Relaxed structures from a DFT study of Ti at the Σ17 (530)[001] symmetric tilt grain boundary in bcc Mo

They can include metastable forms and reference structures, such as a clean host or a free molecule. Learned potentials proposed many of the starting structures, and made any amorphous part.

A periodic cell (Mo143Ti), relaxed in r2SCAN with the first 24 atoms held:
144
Lattice="9.4523 0 0 4.7262 9.186 0 0 0 26.3686" pbc="T T T"
Mo 3.284 4.9 0.523
Mo 6.435 4.9 0.523
Mo 9.585 4.9 0.523
Mo 4.811 7.105 0.649
Mo 7.962 7.105 0.649
Mo 11.112 7.105 0.649
Mo 2.116 0.154 1.606
Mo 5.267 0.154 1.606
Mo 8.418 0.154 1.606
Mo 3.649 2.293 1.946
Mo 6.8 2.293 1.946
Mo 9.951 2.293 1.946
Mo 6.012 6.886 24.422
Mo 9.163 6.886 24.422
Mo 12.314 6.886 24.422
Mo 4.479 4.747 24.763
Mo 7.63 4.747 24.763
Mo 10.781 4.747 24.763
Mo 2.448 2.512 25.72
Mo 5.598 2.512 25.72
Mo 8.749 2.512 25.72
Mo 0.921 0.307 25.845
Mo 4.072 0.307 25.845
Mo 7.223 0.307 25.845
Mo 5.048 4.447 2.582
Mo 8.198 4.447 2.58
Mo 11.349 4.447 2.581
Mo 3.483 6.641 3.039
Mo 6.633 6.642 3.041
Mo 9.785 6.642 3.041
Mo 5.147 8.76 3.645
Mo 8.298 8.761 3.645
Mo 11.449 8.761 3.644
Mo 1.993 1.776 4.175
Mo 5.144 1.776 4.175
Mo 8.294 1.778 4.173
Mo 3.543 3.922 4.698
Mo 6.693 3.921 4.698
Mo 9.845 3.922 4.698
Mo 5.114 6.085 5.236
Mo 8.265 6.084 5.235
Mo 11.416 6.085 5.236
Mo 6.702 8.238 5.791
Mo 9.851 8.239 5.79
Mo 13.003 8.238 5.786
Mo 3.552 1.218 6.315
Mo 6.702 1.216 6.315
Mo 9.854 1.215 6.312
Mo 1.968 3.379 6.867
Mo 5.119 3.378 6.868
Mo 8.269 3.378 6.867
Mo 3.546 5.542 7.393
Mo 6.698 5.542 7.392
Mo 9.846 5.543 7.389
Mo 5.131 7.699 7.949
Mo 8.282 7.699 7.946
Mo 11.428 7.696 7.954
Mo 1.977 0.677 8.484
Mo 5.127 0.677 8.483
Mo 8.276 0.673 8.483
Mo 3.527 2.819 9.014
Mo 6.679 2.823 9.012
Mo 9.829 2.817 8.997
Mo 5.102 5.021 9.537
Mo 8.253 5.026 9.539
Mo 11.407 5.02 9.536
Mo 6.756 7.144 10.135
Mo 9.925 7.147 10.132
Mo 13.063 7.141 10.141
Mo 3.626 0.134 10.608
Mo 6.768 0.149 10.607
Mo 0.468 0.153 10.598
Mo 1.861 2.306 11.239
Mo 5.012 2.309 11.235
Mo 8.158 2.291 11.233
Mo 9.727 4.41 11.56
Mo 3.406 4.452 11.583
Mo 6.557 4.458 11.586
Mo 5.436 6.702 12.515
Mo 11.721 6.689 12.523
Ti 8.607 6.606 12.615
Mo 6.946 8.905 12.666
Mo 10.106 8.902 12.668
Mo 13.259 8.877 12.657
Mo 7.732 4.227 13.71
Mo 4.606 4.288 13.708
Mo 10.889 4.306 13.702
Mo 3.083 2.086 13.819
Mo 6.227 2.074 13.827
Mo 9.393 2.07 13.82
Mo 5.76 9.021 14.797
Mo 8.903 9.023 14.796
Mo 12.065 9.026 14.794
Mo 4.224 6.882 15.127
Mo 10.537 6.896 15.149
Mo 7.357 6.891 15.162
Mo 2.822 4.733 15.768
Mo 5.973 4.731 15.777
Mo 9.121 4.748 15.756
Mo 4.393 2.542 16.223
Mo 7.544 2.536 16.235
Mo 10.691 2.547 16.218
Mo 2.724 0.426 16.837
Mo 5.877 0.424 16.834
Mo 9.027 0.418 16.834
Mo 5.886 7.403 17.36
Mo 9.031 7.408 17.367
Mo 12.184 7.405 17.36
Mo 4.334 5.259 17.887
Mo 7.489 5.257 17.89
Mo 10.635 5.259 17.884
Mo 2.763 3.1 18.423
Mo 5.914 3.097 18.426
Mo 9.065 3.099 18.421
Mo 1.178 0.944 18.975
Mo 4.329 0.946 18.976
Mo 7.48 0.942 18.977
Mo 4.326 7.965 19.503
Mo 7.478 7.965 19.503
Mo 10.629 7.965 19.501
Mo 5.911 5.806 20.056
Mo 9.062 5.806 20.056
Mo 12.212 5.805 20.056
Mo 4.333 3.64 20.582
Mo 7.485 3.639 20.582
Mo 10.635 3.64 20.581
Mo 2.749 1.488 21.134
Mo 5.9 1.487 21.135
Mo 9.051 1.488 21.134
Mo 5.903 8.511 21.672
Mo 9.054 8.511 21.672
Mo 12.205 8.51 21.671
Mo 4.357 6.365 22.195
Mo 7.508 6.365 22.195
Mo 10.659 6.365 22.194
Mo 2.787 4.165 22.724
Mo 5.938 4.165 22.725
Mo 9.089 4.165 22.725
Mo 1.122 2.045 23.331
Mo 4.273 2.045 23.331
Mo 7.424 2.044 23.33
Mo 7.415 9.035 23.787
Mo 10.566 9.035 23.788
Mo 13.717 9.035 23.787

A periodic cell (Mo143Ti), relaxed in r2SCAN with the first 24 atoms held:
144
Lattice="9.4523 0 0 4.7262 9.186 0 0 0 26.3686" pbc="T T T"
Mo 3.284 4.9 0.523
Mo 6.435 4.9 0.523
Mo 9.585 4.9 0.523
Mo 4.811 7.105 0.649
Mo 7.962 7.105 0.649
Mo 11.112 7.105 0.649
Mo 2.116 0.154 1.606
Mo 5.267 0.154 1.606
Mo 8.418 0.154 1.606
Mo 3.649 2.293 1.946
Mo 6.8 2.293 1.946
Mo 9.951 2.293 1.946
Mo 6.012 6.886 24.422
Mo 9.163 6.886 24.422
Mo 12.314 6.886 24.422
Mo 4.479 4.747 24.763
Mo 7.63 4.747 24.763
Mo 10.781 4.747 24.763
Mo 2.448 2.512 25.72
Mo 5.598 2.512 25.72
Mo 8.749 2.512 25.72
Mo 0.921 0.307 25.845
Mo 4.072 0.307 25.845
Mo 7.223 0.307 25.845
Mo 5.047 4.446 2.581
Mo 8.198 4.445 2.58
Mo 11.349 4.444 2.581
Mo 3.482 6.642 3.045
Mo 6.634 6.642 3.045
Mo 9.783 6.64 3.04
Mo 5.145 8.759 3.643
Mo 8.296 8.761 3.647
Mo 11.445 8.76 3.647
Mo 1.991 1.772 4.18
Mo 5.141 1.776 4.177
Mo 8.291 1.772 4.178
Mo 3.541 3.921 4.698
Mo 6.691 3.919 4.699
Mo 9.842 3.92 4.7
Mo 5.112 6.083 5.239
Mo 8.263 6.081 5.232
Mo 11.412 6.081 5.232
Mo 6.7 8.233 5.799
Mo 9.848 8.234 5.787
Mo 12.997 8.235 5.798
Mo 3.551 1.221 6.317
Mo 6.7 1.22 6.318
Mo 9.851 1.212 6.316
Mo 1.963 3.375 6.866
Mo 5.115 3.376 6.873
Mo 8.267 3.373 6.866
Mo 3.543 5.539 7.392
Mo 6.692 5.537 7.393
Mo 9.844 5.548 7.405
Mo 8.274 7.698 7.941
Mo 11.44 7.695 7.936
Mo 5.127 7.693 7.951
Mo 1.97 0.673 8.486
Mo 5.122 0.658 8.49
Mo 8.274 0.673 8.488
Mo 3.518 2.83 9.012
Mo 6.675 2.825 9.014
Mo 9.824 2.81 9.012
Mo 5.097 5.019 9.544
Mo 8.24 5 9.536
Mo 11.405 5.001 9.531
Mo 6.772 7.134 10.142
Mo 13.054 7.135 10.143
Ti 9.915 7.138 10.163
Mo 0.471 0.137 10.602
Mo 3.615 0.159 10.609
Mo 6.774 0.154 10.604
Mo 1.862 2.284 11.245
Mo 5.015 2.303 11.24
Mo 8.162 2.282 11.252
Mo 3.401 4.441 11.585
Mo 6.55 4.441 11.585
Mo 9.709 4.449 11.576
Mo 5.434 6.676 12.533
Mo 11.744 6.672 12.549
Mo 8.585 6.667 12.588
Mo 10.101 8.875 12.646
Mo 6.959 8.865 12.661
Mo 13.266 8.871 12.662
Mo 4.599 4.278 13.71
Mo 7.745 4.265 13.713
Mo 10.897 4.276 13.707
Mo 3.071 2.078 13.832
Mo 6.216 2.08 13.846
Mo 9.369 2.086 13.841
Mo 5.765 9.031 14.789
Mo 8.92 9.035 14.791
Mo 12.066 9.033 14.793
Mo 4.234 6.889 15.129
Mo 7.387 6.888 15.127
Mo 10.535 6.89 15.132
Mo 2.827 4.739 15.765
Mo 5.979 4.74 15.77
Mo 9.129 4.739 15.768
Mo 4.394 2.545 16.227
Mo 7.544 2.543 16.23
Mo 10.695 2.545 16.226
Mo 2.731 0.421 16.828
Mo 5.88 0.423 16.831
Mo 9.031 0.423 16.831
Mo 5.884 7.408 17.36
Mo 9.036 7.41 17.359
Mo 12.186 7.408 17.36
Mo 4.338 5.263 17.884
Mo 7.49 5.264 17.884
Mo 10.641 5.264 17.883
Mo 2.765 3.101 18.421
Mo 5.916 3.101 18.422
Mo 9.067 3.101 18.422
Mo 1.181 0.947 18.975
Mo 4.332 0.947 18.975
Mo 7.483 0.947 18.975
Mo 4.331 7.967 19.499
Mo 7.481 7.968 19.499
Mo 10.632 7.968 19.5
Mo 5.913 5.808 20.055
Mo 9.064 5.809 20.054
Mo 12.215 5.808 20.054
Mo 4.336 3.643 20.58
Mo 7.487 3.643 20.58
Mo 10.638 3.643 20.58
Mo 2.751 1.489 21.133
Mo 5.902 1.489 21.134
Mo 9.053 1.488 21.132
Mo 5.904 8.513 21.67
Mo 9.055 8.513 21.67
Mo 12.206 8.513 21.671
Mo 4.359 6.367 22.193
Mo 7.509 6.367 22.194
Mo 10.66 6.367 22.194
Mo 2.788 4.167 22.723
Mo 5.939 4.167 22.724
Mo 9.09 4.167 22.723
Mo 1.123 2.046 23.33
Mo 4.274 2.046 23.33
Mo 7.424 2.046 23.33
Mo 7.416 9.036 23.787
Mo 10.567 9.036 23.787
Mo 13.718 9.037 23.786

A periodic cell (Mo143Ti), relaxed in r2SCAN with the first 24 atoms held:
144
Lattice="9.4523 0 0 4.7262 9.186 0 0 0 26.3686" pbc="T T T"
Mo 3.284 4.9 0.523
Mo 6.435 4.9 0.523
Mo 9.585 4.9 0.523
Mo 4.811 7.105 0.649
Mo 7.962 7.105 0.649
Mo 11.112 7.105 0.649
Mo 2.116 0.154 1.606
Mo 5.267 0.154 1.606
Mo 8.418 0.154 1.606
Mo 3.649 2.293 1.946
Mo 6.8 2.293 1.946
Mo 9.951 2.293 1.946
Mo 6.012 6.886 24.422
Mo 9.163 6.886 24.422
Mo 12.314 6.886 24.422
Mo 4.479 4.747 24.763
Mo 7.63 4.747 24.763
Mo 10.781 4.747 24.763
Mo 2.448 2.512 25.72
Mo 5.598 2.512 25.72
Mo 8.749 2.512 25.72
Mo 0.921 0.307 25.845
Mo 4.072 0.307 25.845
Mo 7.223 0.307 25.845
Mo 5.047 4.447 2.58
Mo 8.197 4.447 2.581
Mo 11.349 4.448 2.582
Mo 3.48 6.643 3.039
Mo 6.631 6.644 3.037
Mo 9.782 6.642 3.04
Mo 5.145 8.762 3.644
Mo 8.296 8.761 3.644
Mo 11.447 8.762 3.645
Mo 1.991 1.778 4.175
Mo 5.141 1.779 4.178
Mo 8.293 1.779 4.179
Mo 3.541 3.925 4.701
Mo 6.692 3.926 4.695
Mo 9.843 3.924 4.7
Mo 5.113 6.082 5.233
Mo 8.264 6.083 5.236
Mo 11.414 6.086 5.235
Mo 6.699 8.24 5.788
Mo 9.849 8.241 5.788
Mo 13 8.241 5.788
Mo 3.548 1.219 6.31
Mo 6.699 1.223 6.316
Mo 9.85 1.221 6.311
Mo 1.963 3.382 6.868
Mo 5.112 3.381 6.878
Mo 8.268 3.381 6.877
Mo 6.691 5.544 7.393
Mo 9.842 5.55 7.395
Mo 3.539 5.552 7.395
Mo 5.126 7.698 7.936
Mo 8.276 7.698 7.943
Mo 11.427 7.701 7.95
Mo 1.97 0.689 8.488
Mo 5.122 0.679 8.48
Mo 8.269 0.68 8.481
Mo 3.526 2.832 9.006
Mo 6.674 2.827 9.015
Mo 9.814 2.83 9.007
Mo 5.093 5.027 9.543
Mo 8.247 5.023 9.547
Mo 11.396 5.008 9.549
Mo 6.758 7.14 10.129
Mo 9.908 7.16 10.132
Mo 13.065 7.164 10.133
Mo 0.451 0.132 10.58
Mo 3.615 0.148 10.59
Mo 6.763 0.165 10.602
Mo 4.993 2.311 11.245
Mo 8.171 2.309 11.246
Ti 1.841 2.286 11.283
Mo 6.548 4.449 11.585
Mo 3.407 4.481 11.598
Mo 9.702 4.479 11.602
Mo 5.401 6.675 12.509
Mo 8.544 6.68 12.502
Mo 11.689 6.707 12.481
Mo 6.957 8.866 12.649
Mo 10.1 8.885 12.659
Mo 13.261 8.887 12.662
Mo 4.61 4.262 13.717
Mo 7.759 4.277 13.712
Mo 10.929 4.271 13.709
Mo 6.225 2.08 13.829
Mo 9.365 2.092 13.845
Mo 3.084 2.077 13.897
Mo 5.759 9.026 14.784
Mo 8.908 9.008 14.795
Mo 12.057 9.012 14.788
Mo 4.23 6.876 15.118
Mo 7.379 6.875 15.126
Mo 10.529 6.872 15.121
Mo 2.832 4.73 15.786
Mo 5.98 4.725 15.776
Mo 9.133 4.729 15.779
Mo 4.395 2.53 16.231
Mo 7.547 2.53 16.225
Mo 10.699 2.535 16.233
Mo 2.726 0.41 16.834
Mo 5.878 0.409 16.833
Mo 9.031 0.411 16.827
Mo 5.883 7.399 17.356
Mo 9.034 7.398 17.361
Mo 12.184 7.399 17.359
Mo 4.34 5.253 17.887
Mo 7.492 5.253 17.885
Mo 10.642 5.254 17.887
Mo 2.767 3.09 18.427
Mo 5.92 3.09 18.426
Mo 9.069 3.089 18.425
Mo 1.181 0.937 18.975
Mo 4.332 0.937 18.976
Mo 7.484 0.937 18.974
Mo 4.33 7.96 19.498
Mo 7.481 7.959 19.5
Mo 10.632 7.959 19.5
Mo 5.914 5.802 20.056
Mo 9.064 5.801 20.056
Mo 12.215 5.802 20.056
Mo 4.337 3.635 20.582
Mo 7.487 3.635 20.58
Mo 10.637 3.635 20.582
Mo 2.752 1.482 21.135
Mo 5.902 1.482 21.135
Mo 9.053 1.482 21.135
Mo 5.904 8.508 21.671
Mo 9.055 8.507 21.671
Mo 12.206 8.508 21.671
Mo 4.359 6.363 22.193
Mo 7.509 6.362 22.193
Mo 10.66 6.363 22.194
Mo 2.788 4.163 22.725
Mo 5.939 4.163 22.725
Mo 9.089 4.162 22.725
Mo 1.123 2.043 23.331
Mo 4.273 2.043 23.331
Mo 7.424 2.043 23.331
Mo 7.416 9.033 23.787
Mo 10.567 9.034 23.788
Mo 13.718 9.034 23.787

A periodic cell (Mo143Ti), relaxed in r2SCAN with the first 24 atoms held:
144
Lattice="9.4523 0 0 4.7262 9.186 0 0 0 26.3686" pbc="T T T"
Mo 3.284 4.9 0.523
Mo 6.435 4.9 0.523
Mo 9.585 4.9 0.523
Mo 4.811 7.105 0.649
Mo 7.962 7.105 0.649
Mo 11.112 7.105 0.649
Mo 2.116 0.154 1.606
Mo 5.267 0.154 1.606
Mo 8.418 0.154 1.606
Mo 3.649 2.293 1.946
Mo 6.8 2.293 1.946
Mo 9.951 2.293 1.946
Mo 6.012 6.886 24.422
Mo 9.163 6.886 24.422
Mo 12.314 6.886 24.422
Mo 4.479 4.747 24.763
Mo 7.63 4.747 24.763
Mo 10.781 4.747 24.763
Mo 2.448 2.512 25.72
Mo 5.598 2.512 25.72
Mo 8.749 2.512 25.72
Mo 0.921 0.307 25.845
Mo 4.072 0.307 25.845
Mo 7.223 0.307 25.845
Mo 8.198 4.45 2.583
Mo 11.348 4.448 2.581
Mo 5.047 4.451 2.584
Mo 3.48 6.644 3.042
Mo 6.631 6.644 3.039
Mo 9.782 6.644 3.041
Mo 5.144 8.761 3.647
Mo 8.296 8.762 3.647
Mo 11.446 8.764 3.647
Mo 1.992 1.779 4.176
Mo 5.143 1.78 4.175
Mo 8.294 1.78 4.175
Mo 3.54 3.923 4.697
Mo 6.692 3.928 4.702
Mo 9.843 3.924 4.698
Mo 5.113 6.087 5.243
Mo 8.268 6.086 5.242
Mo 11.416 6.087 5.234
Mo 6.699 8.241 5.792
Mo 9.85 8.246 5.791
Mo 13 8.247 5.791
Mo 3.549 1.222 6.313
Mo 6.701 1.225 6.318
Mo 9.851 1.223 6.313
Mo 1.965 3.386 6.878
Mo 5.116 3.385 6.87
Mo 8.265 3.385 6.871
Mo 3.546 5.551 7.384
Mo 6.693 5.551 7.399
Mo 9.837 5.551 7.384
Mo 5.126 7.706 7.949
Mo 8.275 7.705 7.947
Mo 11.426 7.694 7.957
Mo 1.972 0.678 8.486
Mo 5.122 0.691 8.483
Mo 8.274 0.692 8.485
Mo 3.531 2.819 9.011
Mo 6.674 2.833 9.014
Mo 9.819 2.822 9.013
Mo 5.083 5.027 9.541
Mo 8.262 5.027 9.547
Ti 11.4 5.022 9.539
Mo 6.755 7.148 10.139
Mo 9.897 7.173 10.134
Mo 13.065 7.167 10.135
Mo 3.617 0.15 10.6
Mo 0.465 0.155 10.604
Mo 6.766 0.168 10.603
Mo 1.859 2.322 11.238
Mo 5.01 2.306 11.245
Mo 8.164 2.308 11.246
Mo 3.4 4.464 11.59
Mo 6.546 4.457 11.582
Mo 9.694 4.467 11.605
Mo 5.404 6.686 12.511
Mo 8.546 6.688 12.501
Mo 11.688 6.687 12.469
Mo 6.949 8.881 12.659
Mo 10.104 8.881 12.661
Mo 13.251 8.882 12.662
Mo 4.603 4.26 13.704
Mo 7.755 4.274 13.708
Mo 10.918 4.271 13.713
Mo 3.075 2.074 13.825
Mo 6.228 2.08 13.82
Mo 9.377 2.078 13.828
Mo 5.751 9.016 14.791
Mo 8.905 9.014 14.792
Mo 12.054 9.012 14.791
Mo 4.226 6.873 15.12
Mo 7.378 6.876 15.121
Mo 10.526 6.873 15.125
Mo 2.832 4.721 15.775
Mo 5.982 4.725 15.772
Mo 9.133 4.723 15.773
Mo 4.395 2.529 16.224
Mo 7.545 2.53 16.222
Mo 10.697 2.53 16.225
Mo 2.724 0.41 16.83
Mo 5.875 0.411 16.83
Mo 9.025 0.411 16.829
Mo 5.881 7.397 17.357
Mo 9.033 7.396 17.357
Mo 12.183 7.395 17.356
Mo 4.339 5.252 17.884
Mo 7.488 5.251 17.88
Mo 10.639 5.251 17.884
Mo 2.765 3.089 18.423
Mo 5.916 3.089 18.423
Mo 9.066 3.089 18.423
Mo 1.18 0.936 18.974
Mo 4.33 0.936 18.974
Mo 7.481 0.936 18.973
Mo 4.328 7.958 19.497
Mo 7.479 7.957 19.497
Mo 10.63 7.958 19.497
Mo 5.913 5.801 20.054
Mo 9.063 5.8 20.054
Mo 12.214 5.8 20.054
Mo 4.335 3.635 20.579
Mo 7.486 3.635 20.578
Mo 10.637 3.634 20.58
Mo 2.751 1.481 21.133
Mo 5.902 1.482 21.133
Mo 9.052 1.481 21.132
Mo 5.904 8.507 21.67
Mo 9.055 8.507 21.67
Mo 12.205 8.507 21.67
Mo 4.357 6.362 22.192
Mo 7.508 6.361 22.192
Mo 10.659 6.362 22.192
Mo 2.787 4.162 22.724
Mo 5.938 4.163 22.724
Mo 9.089 4.162 22.724
Mo 1.123 2.042 23.33
Mo 4.273 2.043 23.33
Mo 7.424 2.043 23.33
Mo 7.416 9.033 23.786
Mo 10.567 9.034 23.786
Mo 13.717 9.034 23.786

A periodic cell (Mo143Ti), relaxed in r2SCAN with the first 24 atoms held:
144
Lattice="9.4523 0 0 4.7262 9.186 0 0 0 26.3686" pbc="T T T"
Mo 3.284 4.9 0.523
Mo 6.435 4.9 0.523
Mo 9.585 4.9 0.523
Mo 4.811 7.105 0.649
Mo 7.962 7.105 0.649
Mo 11.112 7.105 0.649
Mo 2.116 0.154 1.606
Mo 5.267 0.154 1.606
Mo 8.418 0.154 1.606
Mo 3.649 2.293 1.946
Mo 6.8 2.293 1.946
Mo 9.951 2.293 1.946
Mo 6.012 6.886 24.422
Mo 9.163 6.886 24.422
Mo 12.314 6.886 24.422
Mo 4.479 4.747 24.763
Mo 7.63 4.747 24.763
Mo 10.781 4.747 24.763
Mo 2.448 2.512 25.72
Mo 5.598 2.512 25.72
Mo 8.749 2.512 25.72
Mo 0.921 0.307 25.845
Mo 4.072 0.307 25.845
Mo 7.223 0.307 25.845
Mo 5.046 4.446 2.579
Mo 8.197 4.446 2.581
Mo 11.347 4.446 2.581
Mo 3.48 6.641 3.041
Mo 6.631 6.64 3.041
Mo 9.782 6.641 3.042
Mo 5.144 8.759 3.645
Mo 8.294 8.761 3.648
Mo 11.446 8.761 3.648
Mo 1.99 1.775 4.178
Mo 5.142 1.775 4.175
Mo 8.293 1.775 4.178
Mo 3.538 3.917 4.7
Mo 6.691 3.918 4.701
Mo 9.841 3.92 4.701
Mo 5.11 6.081 5.236
Mo 8.261 6.082 5.235
Mo 11.412 6.082 5.235
Mo 6.695 8.233 5.787
Mo 9.847 8.237 5.794
Mo 12.999 8.234 5.788
Mo 3.542 1.213 6.322
Mo 6.697 1.215 6.321
Mo 9.846 1.214 6.314
Mo 1.963 3.381 6.871
Mo 5.113 3.374 6.873
Mo 8.265 3.38 6.872
Mo 3.538 5.539 7.392
Mo 6.688 5.54 7.392
Mo 9.839 5.542 7.398
Mo 8.276 7.695 7.948
Mo 11.425 7.695 7.948
Mo 5.125 7.698 7.958
Mo 1.978 0.676 8.472
Mo 5.119 0.672 8.489
Mo 8.27 0.673 8.476
Mo 3.523 2.82 9.012
Mo 6.67 2.82 9.013
Mo 9.824 2.808 9.02
Mo 5.09 5.012 9.544
Mo 8.238 5.026 9.542
Mo 11.392 5.024 9.539
Mo 6.761 7.131 10.138
Mo 9.906 7.141 10.145
Mo 13.046 7.124 10.143
Ti 0.462 0.143 10.595
Mo 3.6 0.149 10.605
Mo 6.78 0.147 10.6
Mo 1.872 2.312 11.242
Mo 5.015 2.292 11.245
Mo 8.153 2.312 11.239
Mo 3.385 4.427 11.586
Mo 6.539 4.439 11.591
Mo 9.692 4.445 11.583
Mo 5.431 6.697 12.507
Mo 8.586 6.679 12.534
Mo 11.74 6.682 12.543
Mo 6.982 8.874 12.678
Mo 10.116 8.874 12.655
Mo 13.264 8.893 12.661
Mo 4.604 4.29 13.706
Mo 7.751 4.285 13.712
Mo 10.897 4.286 13.708
Mo 3.075 2.086 13.832
Mo 6.221 2.084 13.848
Mo 9.383 2.084 13.808
Mo 5.764 9.03 14.789
Mo 8.922 9.03 14.788
Mo 12.073 9.023 14.776
Mo 4.238 6.888 15.13
Mo 7.388 6.885 15.137
Mo 10.539 6.888 15.131
Mo 2.833 4.739 15.767
Mo 5.983 4.739 15.771
Mo 9.134 4.737 15.769
Mo 4.397 2.546 16.222
Mo 7.549 2.541 16.223
Mo 10.7 2.543 16.223
Mo 2.731 0.422 16.828
Mo 5.88 0.424 16.832
Mo 9.033 0.421 16.826
Mo 5.887 7.409 17.359
Mo 9.038 7.409 17.359
Mo 12.189 7.41 17.356
Mo 4.342 5.262 17.883
Mo 7.494 5.262 17.885
Mo 10.644 5.262 17.883
Mo 2.769 3.1 18.42
Mo 5.92 3.101 18.422
Mo 9.071 3.099 18.42
Mo 1.184 0.946 18.973
Mo 4.335 0.946 18.97
Mo 7.485 0.946 18.972
Mo 4.332 7.967 19.498
Mo 7.483 7.968 19.499
Mo 10.633 7.967 19.501
Mo 5.915 5.808 20.054
Mo 9.066 5.808 20.054
Mo 12.217 5.808 20.053
Mo 4.337 3.641 20.578
Mo 7.489 3.642 20.579
Mo 10.639 3.642 20.579
Mo 2.752 1.489 21.133
Mo 5.903 1.489 21.132
Mo 9.054 1.488 21.132
Mo 5.906 8.512 21.67
Mo 9.057 8.513 21.668
Mo 12.207 8.513 21.669
Mo 4.36 6.367 22.193
Mo 7.511 6.367 22.193
Mo 10.661 6.366 22.194
Mo 2.789 4.167 22.723
Mo 5.939 4.167 22.723
Mo 9.09 4.167 22.724
Mo 1.124 2.045 23.329
Mo 4.274 2.045 23.329
Mo 7.425 2.046 23.329
Mo 7.416 9.036 23.787
Mo 10.567 9.036 23.786
Mo 13.718 9.037 23.786

A periodic cell (Mo143Ti), relaxed in r2SCAN with the first 24 atoms held:
144
Lattice="9.4523 0 0 4.7262 9.186 0 0 0 26.3686" pbc="T T T"
Mo 3.284 4.9 0.523
Mo 6.435 4.9 0.523
Mo 9.585 4.9 0.523
Mo 4.811 7.105 0.649
Mo 7.962 7.105 0.649
Mo 11.112 7.105 0.649
Mo 2.116 0.154 1.606
Mo 5.267 0.154 1.606
Mo 8.418 0.154 1.606
Mo 3.649 2.293 1.946
Mo 6.8 2.293 1.946
Mo 9.951 2.293 1.946
Mo 6.012 6.886 24.422
Mo 9.163 6.886 24.422
Mo 12.314 6.886 24.422
Mo 4.479 4.747 24.763
Mo 7.63 4.747 24.763
Mo 10.781 4.747 24.763
Mo 2.448 2.512 25.72
Mo 5.598 2.512 25.72
Mo 8.749 2.512 25.72
Mo 0.921 0.307 25.845
Mo 4.072 0.307 25.845
Mo 7.223 0.307 25.845
Mo 5.048 4.446 2.578
Mo 8.199 4.447 2.582
Mo 11.35 4.448 2.582
Mo 3.482 6.642 3.041
Mo 6.631 6.642 3.042
Mo 9.782 6.643 3.043
Mo 5.147 8.763 3.645
Mo 8.297 8.763 3.646
Mo 11.448 8.762 3.646
Mo 1.994 1.777 4.176
Mo 5.145 1.778 4.177
Mo 8.296 1.777 4.176
Mo 3.543 3.925 4.701
Mo 6.696 3.925 4.703
Mo 9.845 3.922 4.699
Mo 5.117 6.085 5.233
Mo 8.268 6.086 5.237
Mo 11.418 6.086 5.238
Mo 6.702 8.237 5.793
Mo 9.852 8.241 5.792
Mo 13.003 8.239 5.792
Mo 3.553 1.221 6.316
Mo 6.704 1.221 6.316
Mo 9.854 1.222 6.319
Mo 1.968 3.379 6.867
Mo 5.119 3.383 6.873
Mo 8.271 3.38 6.868
Mo 3.544 5.545 7.401
Mo 6.701 5.544 7.404
Mo 9.848 5.544 7.392
Mo 5.131 7.699 7.952
Mo 8.281 7.706 7.95
Mo 11.432 7.707 7.953
Mo 1.978 0.677 8.484
Mo 5.129 0.68 8.489
Mo 8.28 0.678 8.482
Mo 3.529 2.827 9.011
Mo 6.679 2.827 9.011
Mo 9.83 2.836 9.03
Mo 5.105 5.021 9.546
Mo 8.252 5.02 9.536
Mo 11.406 5.022 9.53
Mo 6.758 7.148 10.138
Mo 9.91 7.142 10.141
Mo 13.064 7.15 10.135
Mo 0.471 0.152 10.611
Mo 3.619 0.166 10.601
Mo 6.775 0.169 10.603
Mo 1.881 2.294 11.243
Mo 5.02 2.304 11.244
Mo 8.169 2.29 11.241
Mo 3.393 4.455 11.585
Mo 6.568 4.452 11.587
Ti 9.711 4.454 11.595
Mo 5.393 6.677 12.512
Mo 8.521 6.692 12.471
Mo 11.692 6.688 12.471
Mo 6.966 8.854 12.669
Mo 10.113 8.879 12.66
Mo 13.267 8.868 12.67
Mo 4.608 4.271 13.706
Mo 7.744 4.286 13.718
Mo 10.916 4.294 13.705
Mo 3.07 2.077 13.821
Mo 6.221 2.084 13.828
Mo 9.381 2.091 13.786
Mo 5.75 9.025 14.787
Mo 8.903 9.022 14.788
Mo 12.048 9.019 14.789
Mo 4.219 6.872 15.128
Mo 7.371 6.884 15.132
Mo 10.518 6.878 15.118
Mo 2.814 4.72 15.761
Mo 5.968 4.73 15.773
Mo 9.123 4.726 15.77
Mo 4.387 2.535 16.223
Mo 7.539 2.533 16.226
Mo 10.689 2.535 16.22
Mo 2.719 0.416 16.828
Mo 5.87 0.413 16.828
Mo 9.021 0.415 16.827
Mo 5.876 7.402 17.356
Mo 9.027 7.4 17.356
Mo 12.177 7.397 17.355
Mo 4.336 5.256 17.888
Mo 7.485 5.256 17.883
Mo 10.635 5.255 17.879
Mo 2.759 3.093 18.419
Mo 5.911 3.092 18.42
Mo 9.062 3.092 18.42
Mo 1.175 0.939 18.972
Mo 4.326 0.939 18.972
Mo 7.477 0.939 18.972
Mo 4.324 7.962 19.498
Mo 7.475 7.962 19.498
Mo 10.626 7.96 19.497
Mo 5.907 5.802 20.052
Mo 9.058 5.803 20.053
Mo 12.209 5.803 20.053
Mo 4.332 3.636 20.581
Mo 7.483 3.637 20.579
Mo 10.634 3.637 20.578
Mo 2.748 1.485 21.131
Mo 5.898 1.484 21.132
Mo 9.05 1.484 21.132
Mo 5.901 8.508 21.668
Mo 9.052 8.508 21.669
Mo 12.203 8.509 21.669
Mo 4.356 6.364 22.192
Mo 7.507 6.364 22.193
Mo 10.658 6.364 22.193
Mo 2.785 4.164 22.723
Mo 5.936 4.164 22.722
Mo 9.087 4.164 22.723
Mo 1.121 2.044 23.329
Mo 4.272 2.043 23.33
Mo 7.422 2.044 23.329
Mo 7.415 9.035 23.786
Mo 10.566 9.036 23.786
Mo 13.716 9.035 23.786
